Relaxed point defects in InTi4N3 (P63/mmc)

Each is one defect in a periodic cell, named by the atoms that it adds and removes. Nearby atoms may have rearranged, and its site needn't be the most stable one. Unless it was free, the lattice is the bulk crystal's, which may come from another functional.

O in place of one N atom (In18N53OTi72), relaxed in r2SCAN:
144
Lattice="-9.0613 0 0 4.5307 -7.8474 0 0 0 23.9094" pbc="T T T"
N -3.026 -5.241 0
N 0 -5.232 0
N 3.026 -5.241 0
N -4.531 -2.616 0
N -1.505 -2.607 0
N 1.505 -2.607 0
N -6.052 0 0
N -3.01 0 0
O 0 0 0
Ti -1.514 -6.106 1.245
Ti 1.514 -6.106 1.245
Ti -6.047 -3.491 1.24
Ti -3.014 -3.491 1.24
Ti 0 -3.484 1.245
Ti -4.531 -0.865 1.24
Ti -4.531 -6.047 1.286
Ti -7.502 -0.9 1.286
Ti -1.559 -0.9 1.286
N -3.023 -6.977 2.447
N 3.023 -6.977 2.447
N 0 -1.74 2.447
N 0 -6.976 2.454
N -4.531 -4.355 2.456
N -1.511 -4.359 2.454
N 1.511 -4.359 2.454
N -6.037 -1.746 2.456
N -3.025 -1.746 2.456
Ti -4.531 -2.616 3.549
Ti -1.514 -7.84 3.57
Ti 1.514 -7.84 3.57
Ti -3.016 -5.238 3.57
Ti 0 -5.232 3.561
Ti 3.016 -5.238 3.57
Ti -1.502 -2.617 3.57
Ti 1.502 -2.617 3.57
Ti 0 0 3.555
In -4.531 -6.105 5.978
In -1.509 -6.103 5.98
In 1.509 -6.103 5.98
In -6.041 -3.487 5.976
In -3.021 -3.487 5.976
In 0 -3.489 5.98
In -7.553 -0.871 5.978
In -4.531 -0.872 5.976
In -1.509 -0.871 5.978
Ti -3.021 -5.231 8.39
Ti 0 -5.232 8.392
Ti 3.021 -5.231 8.39
Ti -4.531 -2.616 8.392
Ti -1.51 -2.616 8.39
Ti 1.51 -2.616 8.39
Ti -6.041 0 8.39
Ti -3.021 0 8.39
Ti 0 0 8.391
N -3.02 -6.975 9.503
N 0 -6.976 9.503
N 3.02 -6.975 9.503
N -4.531 -4.36 9.503
N -1.51 -4.36 9.503
N 1.51 -4.36 9.503
N -6.041 -1.744 9.503
N -3.02 -1.744 9.503
N 0 -1.744 9.503
Ti -4.531 -6.103 10.709
Ti -1.511 -6.104 10.708
Ti 1.511 -6.104 10.708
Ti -6.041 -3.488 10.709
Ti -3.02 -3.488 10.709
Ti 0 -3.487 10.708
Ti -7.551 -0.872 10.709
Ti -4.531 -0.872 10.709
Ti -1.511 -0.872 10.709
N -3.02 -5.232 11.955
N 0 -5.232 11.955
N 3.02 -5.232 11.955
N -4.531 -2.616 11.955
N -1.51 -2.616 11.955
N 1.51 -2.616 11.955
N -6.041 0 11.955
N -3.02 0 11.955
N 0 0 11.955
Ti -3.02 -6.975 13.201
Ti 0 -6.976 13.201
Ti 3.02 -6.975 13.201
Ti -4.531 -4.36 13.201
Ti -1.511 -4.359 13.201
Ti 1.511 -4.359 13.201
Ti -6.041 -1.744 13.201
Ti -3.02 -1.744 13.201
Ti 0 -1.744 13.201
N -4.531 -6.103 14.407
N -1.51 -6.104 14.407
N 1.51 -6.104 14.407
N -6.041 -3.488 14.406
N -3.02 -3.488 14.406
N 0 -3.488 14.407
N -7.551 -0.872 14.407
N -4.531 -0.872 14.406
N -1.51 -0.872 14.407
Ti -3.02 -5.232 15.519
Ti 0 -5.232 15.517
Ti 3.02 -5.232 15.519
Ti -4.531 -2.616 15.517
Ti -1.51 -2.616 15.519
Ti 1.51 -2.616 15.519
Ti -6.041 0 15.519
Ti -3.021 0 15.519
Ti 0 0 15.518
In -3.022 -6.976 17.931
In 0 -6.975 17.934
In 3.022 -6.976 17.931
In -4.531 -4.358 17.929
In -1.51 -4.36 17.934
In 1.51 -4.36 17.934
In -6.04 -1.745 17.929
In -3.022 -1.745 17.929
In 0 -1.742 17.931
Ti -6.033 -5.231 20.34
Ti -3.029 -5.231 20.34
Ti -7.546 -2.609 20.34
Ti -4.531 -2.616 20.348
Ti -1.515 -2.609 20.34
Ti -6.044 -0.007 20.34
Ti -3.017 -0.007 20.34
Ti 0 -5.232 20.361
Ti 0 0 20.355
N -4.531 -6.107 21.463
N -1.506 -6.101 21.453
N 1.506 -6.101 21.453
N -6.041 -3.488 21.456
N -3.02 -3.488 21.456
N 0 -3.493 21.453
N -7.554 -0.87 21.463
N -4.531 -0.872 21.456
N -1.507 -0.87 21.463
Ti -2.971 -6.947 22.624
Ti 2.971 -6.947 22.624
Ti 0 -1.801 22.624
Ti 0 -6.982 22.669
Ti -4.531 -4.364 22.664
Ti -1.516 -4.356 22.669
Ti 1.516 -4.356 22.669
Ti -6.044 -1.742 22.664
Ti -3.017 -1.742 22.664

Cu in place of one In atom (CuIn17N54Ti72), relaxed in r2SCAN:
144
Lattice="-9.0613 0 0 4.5307 -7.8474 0 0 0 23.9094" pbc="T T T"
N -3.02 -5.231 0.011
N 0 -5.23 0.012
N 3.02 -5.231 0.011
N -4.531 -2.616 0.011
N -1.509 -2.617 0.012
N 1.509 -2.617 0.012
N -6.041 0 0.011
N -3.02 0 0.011
N 0 -0.001 0.011
Ti -4.531 -6.103 1.262
Ti -1.509 -6.101 1.259
Ti 1.509 -6.101 1.259
Ti -6.043 -3.487 1.259
Ti -3.018 -3.487 1.259
Ti 0 -3.488 1.267
Ti -7.552 -0.874 1.259
Ti -4.531 -0.872 1.258
Ti -1.509 -0.874 1.259
N -3.017 -6.978 2.465
N 0 -6.975 2.465
N 3.017 -6.978 2.465
N -4.531 -4.355 2.465
N -1.515 -4.363 2.479
N 1.515 -4.363 2.479
N -6.041 -1.744 2.465
N -3.02 -1.744 2.465
N 0 -1.738 2.479
Ti -4.531 -7.826 3.577
Ti -6.022 -5.242 3.577
Ti -3.039 -5.242 3.577
Ti 0 -5.237 3.58
Ti -7.546 -2.613 3.58
Ti -4.531 -2.615 3.568
Ti -1.515 -2.613 3.58
Ti -6.041 0 3.568
Ti -3.021 0 3.568
Cu -4.531 -6.103 5.977
In -1.604 -6.108 5.977
In 1.604 -6.108 5.977
In -5.991 -3.566 5.977
In -3.071 -3.566 5.977
In 0 -3.488 5.977
In -4.531 -0.872 5.977
In -7.594 -0.789 5.977
In -1.467 -0.789 5.977
Ti -4.531 -7.826 8.377
Ti -6.022 -5.242 8.377
Ti -3.039 -5.242 8.377
Ti 0 -5.237 8.374
Ti -7.546 -2.613 8.374
Ti -4.531 -2.615 8.387
Ti -1.515 -2.613 8.374
Ti -6.041 0 8.387
Ti -3.021 0 8.387
N -3.017 -6.978 9.489
N 0 -6.975 9.49
N 3.017 -6.978 9.489
N -4.531 -4.355 9.489
N -1.515 -4.363 9.476
N 1.515 -4.363 9.476
N -6.041 -1.744 9.49
N -3.02 -1.744 9.49
N 0 -1.738 9.476
Ti -4.531 -6.103 10.693
Ti -1.509 -6.101 10.695
Ti 1.509 -6.101 10.695
Ti -6.043 -3.487 10.695
Ti -3.018 -3.487 10.695
Ti 0 -3.488 10.688
Ti -7.552 -0.874 10.695
Ti -4.531 -0.872 10.697
Ti -1.509 -0.874 10.695
N -3.02 -5.231 11.944
N 0 -5.23 11.942
N 3.02 -5.231 11.944
N -4.531 -2.616 11.944
N -1.509 -2.617 11.942
N 1.509 -2.617 11.942
N -6.041 0 11.944
N -3.02 0 11.944
N 0 -0.001 11.944
Ti -3.021 -6.975 13.189
Ti 0 -6.975 13.188
Ti 3.021 -6.975 13.189
Ti -4.531 -4.36 13.189
Ti -1.509 -4.359 13.187
Ti 1.509 -4.359 13.187
Ti -6.042 -1.744 13.188
Ti -3.02 -1.744 13.188
Ti 0 -1.745 13.187
N -4.531 -6.103 14.397
N -1.51 -6.103 14.396
N 1.51 -6.103 14.396
N -6.041 -3.488 14.396
N -3.02 -3.488 14.396
N 0 -3.488 14.397
N -7.551 -0.872 14.396
N -4.531 -0.872 14.396
N -1.51 -0.872 14.396
Ti -3.02 -5.231 15.51
Ti 0 -5.232 15.511
Ti 3.02 -5.231 15.51
Ti -4.531 -2.615 15.511
Ti -1.511 -2.616 15.511
Ti 1.511 -2.616 15.511
Ti -6.041 0 15.511
Ti -3.021 0 15.511
Ti 0 0 15.51
In -3.02 -6.975 17.932
In 0 -6.976 17.932
In 3.02 -6.975 17.932
In -4.531 -4.36 17.932
In -1.51 -4.36 17.932
In 1.51 -4.36 17.932
In -6.041 -1.744 17.932
In -3.021 -1.744 17.932
In 0 -1.744 17.932
Ti -3.02 -5.231 20.354
Ti 0 -5.232 20.353
Ti 3.02 -5.231 20.354
Ti -4.531 -2.615 20.353
Ti -1.511 -2.616 20.353
Ti 1.511 -2.616 20.353
Ti -6.041 0 20.353
Ti -3.021 0 20.353
Ti 0 0 20.354
N -4.531 -6.103 21.468
N -1.51 -6.103 21.468
N 1.51 -6.103 21.468
N -6.041 -3.488 21.468
N -3.02 -3.488 21.468
N 0 -3.488 21.467
N -7.551 -0.872 21.468
N -4.531 -0.872 21.468
N -1.51 -0.872 21.468
Ti -3.021 -6.975 22.675
Ti 0 -6.975 22.676
Ti 3.021 -6.975 22.675
Ti -4.531 -4.36 22.675
Ti -1.509 -4.359 22.677
Ti 1.509 -4.359 22.677
Ti -6.042 -1.744 22.676
Ti -3.02 -1.744 22.676
Ti 0 -1.745 22.677

Cu in place of one Ti atom (CuIn18N54Ti71), relaxed in r2SCAN:
144
Lattice="-9.0613 0 0 4.5307 -7.8474 0 0 0 23.9094" pbc="T T T"
N -3.021 -5.232 0.001
N 3.021 -5.232 0.001
N -4.531 -2.616 0.001
N -1.511 -2.615 0.001
N 1.511 -2.615 0.001
N -6.041 -0.001 0.001
N -3.02 -0.001 0.001
N 0 0 0.004
Ti -1.471 -6.081 1.219
Ti 1.471 -6.081 1.219
Ti 0 -3.533 1.219
Ti -4.531 -6.127 1.273
Ti -6.043 -3.489 1.258
Ti -3.019 -3.489 1.258
Ti -7.572 -0.86 1.273
Ti -4.531 -0.87 1.258
Ti -1.489 -0.86 1.273
N -2.987 -6.956 2.416
N 2.987 -6.956 2.416
N 0 -1.783 2.416
N 0 -6.975 2.456
N -4.531 -4.371 2.455
N -1.509 -4.36 2.456
N 1.509 -4.36 2.456
N -6.051 -1.738 2.455
N -3.011 -1.738 2.455
Ti -1.539 -7.834 3.542
Ti 1.539 -7.834 3.542
Ti -3.023 -5.263 3.542
Ti 3.023 -5.263 3.542
Ti -4.531 -2.616 3.544
Ti -1.484 -2.597 3.542
Ti 1.484 -2.597 3.542
Ti 0 -5.232 3.56
Cu 0 0 3.958
In -4.531 -6.093 5.99
In -1.513 -6.105 5.97
In 1.513 -6.105 5.97
In -6.042 -3.488 5.961
In -3.019 -3.488 5.961
In 0 -3.485 5.97
In -7.542 -0.877 5.99
In -4.531 -0.871 5.961
In -1.52 -0.877 5.99
Ti -1.507 -7.846 8.391
Ti 1.507 -7.846 8.391
Ti -3.018 -5.23 8.391
Ti 0 -5.232 8.385
Ti 3.018 -5.23 8.391
Ti -4.531 -2.616 8.378
Ti -1.511 -2.619 8.391
Ti 1.511 -2.619 8.391
Ti 0 0 8.4
N -3.018 -6.974 9.497
N 0 -6.974 9.5
N 3.018 -6.974 9.497
N -4.531 -4.359 9.498
N -1.509 -4.36 9.5
N 1.509 -4.36 9.5
N -6.04 -1.744 9.498
N -3.021 -1.744 9.498
N 0 -1.747 9.497
Ti -4.531 -6.105 10.708
Ti -1.511 -6.104 10.707
Ti 1.511 -6.104 10.707
Ti -6.04 -3.487 10.705
Ti -3.022 -3.487 10.705
Ti 0 -3.486 10.707
Ti -7.552 -0.871 10.708
Ti -4.531 -0.873 10.705
Ti -1.509 -0.871 10.708
N -3.021 -5.231 11.952
N 0 -5.232 11.953
N 3.021 -5.231 11.952
N -4.531 -2.616 11.951
N -1.511 -2.616 11.952
N 1.511 -2.616 11.952
N -6.041 0 11.952
N -3.021 0 11.952
N 0 0 11.953
Ti -3.021 -6.976 13.199
Ti 0 -6.975 13.198
Ti 3.021 -6.976 13.199
Ti -4.531 -4.36 13.197
Ti -1.51 -4.36 13.198
Ti 1.51 -4.36 13.198
Ti -6.041 -1.744 13.197
Ti -3.02 -1.744 13.197
Ti 0 -1.744 13.199
N -4.531 -6.103 14.405
N -1.51 -6.103 14.404
N 1.51 -6.103 14.404
N -6.041 -3.488 14.405
N -3.02 -3.488 14.405
N 0 -3.488 14.404
N -7.551 -0.872 14.405
N -4.531 -0.872 14.405
N -1.51 -0.872 14.405
Ti -3.021 -5.232 15.516
Ti 0 -5.232 15.517
Ti 3.021 -5.232 15.516
Ti -4.531 -2.616 15.516
Ti -1.51 -2.616 15.516
Ti 1.51 -2.616 15.516
Ti -6.041 0 15.516
Ti -3.02 0 15.516
Ti 0 0 15.517
In -3.02 -6.975 17.933
In 0 -6.976 17.929
In 3.02 -6.975 17.933
In -4.531 -4.36 17.931
In -1.511 -4.359 17.929
In 1.511 -4.359 17.929
In -6.041 -1.744 17.931
In -3.02 -1.744 17.931
In 0 -1.744 17.933
Ti -6.041 -5.229 20.347
Ti -3.021 -5.229 20.347
Ti 0 -5.232 20.33
Ti -7.549 -2.617 20.347
Ti -4.531 -2.616 20.345
Ti -1.512 -2.617 20.347
Ti -6.039 -0.001 20.347
Ti -3.022 -0.001 20.347
Ti 0 0 20.349
N -4.531 -6.105 21.463
N -1.514 -6.105 21.453
N 1.514 -6.105 21.453
N -6.04 -3.487 21.458
N -3.022 -3.487 21.458
N 0 -3.484 21.453
N -7.552 -0.871 21.463
N -4.531 -0.873 21.458
N -1.509 -0.871 21.463
Ti -3.025 -6.978 22.668
Ti 0 -6.972 22.666
Ti 3.025 -6.978 22.668
Ti -4.531 -4.363 22.666
Ti -1.507 -4.361 22.666
Ti 1.507 -4.361 22.666
Ti -6.043 -1.742 22.666
Ti -3.018 -1.742 22.666
Ti 0 -1.738 22.668
N 0 -5.232 23.873

Cu in place of one N atom (CuIn18N53Ti72), relaxed in r2SCAN:
144
Lattice="-9.0613 0 0 4.5307 -7.8474 0 0 0 23.9094" pbc="T T T"
N -3.021 -5.232 0.011
N 0 -5.232 0.012
N 3.021 -5.232 0.011
N -4.531 -2.616 0.012
N -1.51 -2.616 0.012
N 1.51 -2.616 0.012
N -6.041 0 0.012
N -3.02 0 0.012
N 0 0.001 0.011
Ti -4.531 -6.103 1.254
Ti -1.51 -6.104 1.254
Ti 1.51 -6.104 1.254
Ti -6.041 -3.487 1.254
Ti -3.021 -3.487 1.254
Ti 0 -3.488 1.254
Ti -7.551 -0.872 1.254
Ti -4.531 -0.872 1.256
Ti -1.51 -0.872 1.254
N -3.021 -6.975 2.457
N 0 -6.976 2.457
N 3.021 -6.975 2.457
N -4.531 -4.36 2.457
N -1.51 -4.36 2.458
N 1.51 -4.36 2.458
N -6.041 -1.744 2.457
N -3.021 -1.744 2.457
N 0 -1.744 2.458
Ti -3.021 -5.232 3.567
Ti 0 -5.232 3.567
Ti 3.021 -5.232 3.567
Ti -7.55 -2.615 3.567
Ti -4.531 -2.616 3.567
Ti -1.511 -2.615 3.567
Ti -6.041 0 3.567
Ti -3.02 0 3.567
Ti 0 0 3.567
In -4.531 -6.103 5.97
In -1.511 -6.104 5.97
In 1.511 -6.104 5.97
In -6.041 -3.488 5.97
In -3.021 -3.488 5.97
In 0 -3.488 5.968
In -7.551 -0.872 5.97
In -4.531 -0.872 5.967
In -1.51 -0.872 5.97
Ti -4.531 -7.843 8.374
Ti -6.037 -5.234 8.374
Ti -3.024 -5.234 8.374
Ti 0 -5.233 8.37
Ti -7.55 -2.615 8.37
Ti -4.531 -2.613 8.372
Ti -1.512 -2.615 8.37
Ti -6.038 -0.002 8.372
Ti -3.023 -0.002 8.372
N -3.021 -6.975 9.478
N 0 -6.973 9.478
N 3.021 -6.975 9.478
N -4.531 -4.36 9.478
N -1.504 -4.356 9.479
N 1.504 -4.356 9.479
N 0 -1.752 9.479
N -6.043 -1.745 9.478
N -3.018 -1.745 9.478
Ti -4.531 -6.103 10.718
Ti -1.511 -6.093 10.679
Ti 1.511 -6.093 10.679
Ti -6.05 -3.493 10.679
Ti -3.012 -3.493 10.679
Ti 0 -3.488 10.684
Ti -7.56 -0.877 10.679
Ti -4.531 -0.872 10.708
Ti -1.501 -0.877 10.679
N -3.014 -5.228 11.93
N 0 -5.232 11.924
N 3.014 -5.228 11.93
N -4.531 -2.598 11.921
N -1.511 -2.616 11.924
N 1.511 -2.616 11.924
N -6.025 -0.009 11.921
N -3.036 -0.009 11.921
N 0 -0.007 11.93
Ti -2.944 -7.02 13.097
Ti 2.944 -7.02 13.097
Ti -4.531 -4.271 13.097
Ti 0 -6.957 13.198
Ti -1.515 -4.362 13.177
Ti 1.515 -4.362 13.177
Ti -6.057 -1.753 13.198
Ti -3.004 -1.753 13.198
Ti 0 -1.739 13.177
N -1.483 -6.102 14.384
N 1.483 -6.102 14.384
N -6.056 -3.465 14.384
N -3.006 -3.465 14.384
N 0 -3.488 14.371
N -7.539 -0.896 14.384
N -4.531 -0.872 14.413
N -1.522 -0.896 14.384
Cu -4.531 -6.103 14.675
Ti -1.524 -7.839 15.494
Ti 1.524 -7.839 15.494
Ti 0 -5.186 15.541
Ti -4.531 -2.632 15.494
Ti -1.471 -2.638 15.541
Ti 1.471 -2.638 15.541
Ti -2.779 -5.092 15.598
Ti 2.779 -5.092 15.598
Ti 0 -0.279 15.598
In -3.02 -6.976 17.938
In 0 -6.974 17.928
In 3.02 -6.976 17.938
In -4.531 -4.359 17.938
In -6.042 -1.745 17.928
In -3.019 -1.745 17.928
In -1.488 -4.347 18.015
In 1.488 -4.347 18.015
In 0 -1.77 18.015
Ti -4.531 -7.843 20.362
Ti -6.037 -5.234 20.362
Ti -3.024 -5.234 20.362
Ti 0 -5.239 20.377
Ti -7.545 -2.612 20.377
Ti -4.531 -2.614 20.364
Ti -1.517 -2.612 20.377
Ti -6.039 -0.001 20.364
Ti -3.022 -0.001 20.364
N -4.531 -6.103 21.473
N -1.514 -6.107 21.474
N 1.514 -6.107 21.474
N -6.036 -3.489 21.474
N -3.025 -3.489 21.474
N 0 -3.488 21.473
N -7.55 -0.867 21.474
N -4.531 -0.872 21.472
N -1.511 -0.867 21.474
Ti -3.02 -6.975 22.675
Ti 0 -6.978 22.678
Ti 3.02 -6.975 22.675
Ti -4.531 -4.36 22.675
Ti -1.51 -4.36 22.679
Ti 1.51 -4.36 22.679
Ti -6.039 -1.743 22.678
Ti -3.022 -1.743 22.678
Ti 0 -1.744 22.679

One N vacancy (In18N53Ti72), relaxed in r2SCAN:
143
Lattice="-9.0613 0 0 4.5307 -7.8474 0 0 0 23.9094" pbc="T T T"
N -3.025 -5.239 0
N 0 -5.232 0
N 3.025 -5.239 0
N -4.531 -2.616 0
N -1.506 -2.609 0
N 1.506 -2.609 0
N -6.049 0 0
N -3.012 0 0
Ti -1.514 -6.106 1.244
Ti 1.514 -6.106 1.244
Ti -6.051 -3.494 1.234
Ti -3.01 -3.494 1.234
Ti 0 -3.483 1.244
Ti -4.531 -0.86 1.234
Ti -4.531 -6.031 1.269
Ti -7.489 -0.908 1.269
Ti -1.573 -0.908 1.269
N -3.019 -6.975 2.44
N 3.019 -6.975 2.44
N 0 -1.745 2.44
N 0 -6.974 2.454
N -4.531 -4.357 2.452
N -1.509 -4.36 2.454
N 1.509 -4.36 2.454
N -6.039 -1.745 2.452
N -3.022 -1.745 2.452
Ti 0 0 3.52
Ti -1.512 -7.84 3.568
Ti 1.512 -7.84 3.568
Ti -3.015 -5.237 3.568
Ti 0 -5.232 3.56
Ti 3.015 -5.237 3.568
Ti -4.531 -2.616 3.553
Ti -1.503 -2.617 3.568
Ti 1.503 -2.617 3.568
In -4.531 -6.107 5.972
In -1.509 -6.103 5.978
In 1.509 -6.103 5.978
In -6.039 -3.486 5.975
In -3.023 -3.486 5.975
In 0 -3.489 5.978
In -7.554 -0.87 5.972
In -4.531 -0.874 5.975
In -1.507 -0.87 5.972
Ti -3.021 -5.232 8.389
Ti 0 -5.232 8.391
Ti 3.021 -5.232 8.389
Ti -4.531 -2.616 8.389
Ti -1.51 -2.615 8.389
Ti 1.51 -2.615 8.389
Ti -6.041 0 8.389
Ti -3.02 0 8.389
Ti 0 0 8.389
N -3.021 -6.976 9.501
N 0 -6.976 9.502
N 3.021 -6.976 9.501
N -4.531 -4.36 9.501
N -1.511 -4.359 9.502
N 1.511 -4.359 9.502
N -6.041 -1.744 9.501
N -3.02 -1.744 9.501
N 0 -1.744 9.501
Ti -4.531 -6.103 10.708
Ti -1.511 -6.104 10.708
Ti 1.511 -6.104 10.708
Ti -6.041 -3.488 10.708
Ti -3.02 -3.488 10.708
Ti 0 -3.487 10.708
Ti -7.551 -0.872 10.708
Ti -4.531 -0.872 10.708
Ti -1.51 -0.872 10.708
N -3.02 -5.231 11.955
N 0 -5.232 11.955
N 3.02 -5.231 11.955
N -4.531 -2.616 11.955
N -1.51 -2.616 11.955
N 1.51 -2.616 11.955
N -6.041 0 11.955
N -3.021 0 11.955
N 0 0 11.955
Ti -3.02 -6.975 13.201
Ti 0 -6.976 13.202
Ti 3.02 -6.975 13.201
Ti -4.531 -4.36 13.201
Ti -1.51 -4.36 13.202
Ti 1.51 -4.36 13.202
Ti -6.041 -1.744 13.201
Ti -3.02 -1.744 13.201
Ti 0 -1.744 13.201
N -4.531 -6.104 14.408
N -1.511 -6.104 14.408
N 1.511 -6.104 14.408
N -6.041 -3.488 14.407
N -3.02 -3.488 14.407
N 0 -3.487 14.408
N -7.551 -0.872 14.408
N -4.531 -0.871 14.407
N -1.51 -0.872 14.408
Ti -3.021 -5.232 15.52
Ti 0 -5.232 15.52
Ti 3.021 -5.232 15.52
Ti -4.531 -2.616 15.518
Ti -1.51 -2.615 15.52
Ti 1.51 -2.615 15.52
Ti -6.041 0 15.52
Ti -3.02 0 15.52
Ti 0 0 15.52
In -3.023 -6.977 17.937
In 0 -6.973 17.934
In 3.023 -6.977 17.937
In -4.531 -4.359 17.931
In -1.508 -4.361 17.934
In 1.508 -4.361 17.934
In -6.04 -1.744 17.931
In -3.021 -1.744 17.931
In 0 -1.74 17.937
Ti -6.034 -5.23 20.341
Ti -3.028 -5.23 20.341
Ti -7.546 -2.61 20.341
Ti -4.531 -2.616 20.349
Ti -1.515 -2.61 20.341
Ti -6.043 -0.007 20.341
Ti -3.018 -0.007 20.341
Ti 0 -5.232 20.356
Ti 0 0 20.389
N -4.531 -6.102 21.47
N -1.508 -6.102 21.458
N 1.508 -6.102 21.458
N -6.04 -3.487 21.455
N -3.021 -3.487 21.455
N 0 -3.49 21.458
N -7.55 -0.873 21.47
N -4.531 -0.873 21.455
N -1.512 -0.873 21.47
Ti -2.958 -6.939 22.64
Ti 2.958 -6.939 22.64
Ti 0 -1.816 22.64
Ti 0 -6.987 22.675
Ti -4.531 -4.364 22.665
Ti -1.521 -4.354 22.675
Ti 1.521 -4.354 22.675
Ti -6.045 -1.742 22.665
Ti -3.016 -1.742 22.665
